Relaxed structures from a DFT study of gaseous IMe; name: 1,3-dimethylimidazol-2-ylidene

They can include metastable forms and fragments. An ion may have rearranged or come apart. Learned potentials proposed many of the starting structures.

The neutral form of the molecule with SMILES CN1C=C[N+](C)=[C-]1 (5 C, 8 H and 2 N atoms, singlet), relaxed in ωB97X-D3(BJ):
15
pbc="F F F"
C 2.445 -0.438 -0.323
N 1.059 -0.077 -0.088
C 0.661 1.122 0.489
C -0.693 1.079 0.538
N -1.056 -0.142 -0.014
C -2.429 -0.588 -0.155
C 0.013 -0.887 -0.414
H 2.455 -1.431 -0.787
H 3.006 -0.473 0.624
H 2.928 0.284 -0.999
H 1.364 1.888 0.807
H -1.419 1.798 0.912
H -2.922 -0.657 0.827
H -3.001 0.103 -0.794
H -2.41 -1.58 -0.622

The cation of the molecule with SMILES CN1C=C[N+](C)=[C-]1 (5 C, 8 H and 2 N atoms, charge +1, doublet), relaxed in ωB97X-D3(BJ):
15
pbc="F F F"
C 2.49 -0.462 -0.335
N 1.096 -0.069 -0.086
C 0.665 1.126 0.489
C -0.695 1.085 0.537
N -1.094 -0.134 -0.008
C -2.476 -0.609 -0.162
C 0.01 -0.767 -0.356
H 2.496 -1.453 -0.803
H 3.03 -0.498 0.62
H 2.954 0.27 -1.009
H 1.372 1.889 0.807
H -1.422 1.804 0.908
H -2.947 -0.668 0.827
H -3.025 0.089 -0.807
H -2.455 -1.603 -0.623

The neutral form of the molecule with SMILES C[N+]1=[C-][N]C=C1 (4 C, 5 H and 2 N atoms, doublet), relaxed in ωB97X-D3(BJ):
11
pbc="F F F"
C -1.691 0.116 0.062
N -0.252 0.255 -0.028
C 0.463 1.384 -0.238
N 1.724 1.225 -0.271
C 1.911 -0.141 -0.068
C 0.701 -0.751 0.084
H -2.059 -0.554 -0.717
H -1.976 -0.274 1.04
H -2.141 1.098 -0.074
H 2.897 -0.578 -0.048
H 0.424 -1.779 0.258

The cation of the molecule with SMILES C[N+]1=[C-][N]C=C1 (4 C, 5 H and 2 N atoms, charge +1, triplet), relaxed in ωB97X-D3(BJ):
11
pbc="F F F"
C -1.724 -0.049 -0.024
N -0.261 -0.204 -0.029
C 0.439 -1.401 -0.171
N 1.725 -1.286 -0.144
C 1.952 0.021 0.023
C 0.677 0.724 0.097
H -1.958 1.006 0.104
H -2.134 -0.629 0.801
H -2.119 -0.41 -0.973
H 2.943 0.452 0.088
H 0.462 1.777 0.227

The anion of the molecule with SMILES C[N+]1=[C-][N]C=C1 (4 C, 5 H and 2 N atoms, charge -1, singlet), relaxed in ωB97X-D3(BJ):
11
pbc="F F F"
C -1.661 -0.031 -0.029
N -0.243 -0.234 -0.109
C 0.352 -1.387 -0.624
N 1.689 -1.181 -0.519
C 1.901 0.056 0.043
C 0.712 0.673 0.31
H -1.984 0.842 -0.613
H -1.998 0.109 1.007
H -2.135 -0.926 -0.437
H 2.898 0.444 0.229
H 0.469 1.635 0.743

The neutral form of the molecule with SMILES [CH2]n1[c-][n+](C)cc1 (5 C, 7 H and 2 N atoms, doublet), relaxed in ωB97X-D3(BJ):
14
pbc="F F F"
C -2.508 -0.826 -0.117
N -1.243 -0.277 -0.036
C -0.09 -1.032 -0.156
N 0.876 -0.09 -0.016
C 2.293 -0.399 -0.068
C 0.375 1.193 0.181
C -0.974 1.078 0.169
H -3.368 -0.167 -0.018
H -2.572 -1.897 -0.283
H 2.778 0.14 -0.897
H 2.786 -0.125 0.877
H 2.391 -1.479 -0.23
H 1.015 2.062 0.31
H -1.76 1.819 0.284

The cation of the molecule with SMILES [CH2]n1[c-][n+](C)cc1 (5 C, 7 H and 2 N atoms, charge +1, singlet), relaxed in ωB97X-D3(BJ):
14
pbc="F F F"
C -2.05 -1.243 -0.954
N -1.118 -0.478 -0.523
C 0.114 -1.073 0.053
N 0.779 0.015 0.362
C 2.107 -0.005 0.985
C 0.113 1.239 0.05
C -1.068 0.949 -0.502
H -2.964 -0.813 -1.379
H -1.892 -2.324 -0.879
H 2.824 0.506 0.327
H 2.06 0.504 1.957
H 2.4 -1.052 1.12
H 0.571 2.203 0.263
H -1.876 1.571 -0.88

The anion of the molecule with SMILES [CH2]n1[c-][n+](C)cc1 (5 C, 7 H and 2 N atoms, charge -1, singlet), relaxed in ωB97X-D3(BJ):
14
pbc="F F F"
C -2.539 -0.97 -0.538
N -1.207 -0.361 -0.278
C -0.125 -0.941 0.311
N 0.811 0.07 0.314
C 2.132 -0.075 0.869
C 0.333 1.235 -0.267
C -0.952 0.948 -0.624
H -2.603 -1.832 0.151
H -2.481 -1.399 -1.563
H 2.912 0.109 0.109
H 2.296 0.621 1.712
H 2.227 -1.106 1.235
H 0.927 2.144 -0.357
H -1.731 1.558 -1.075
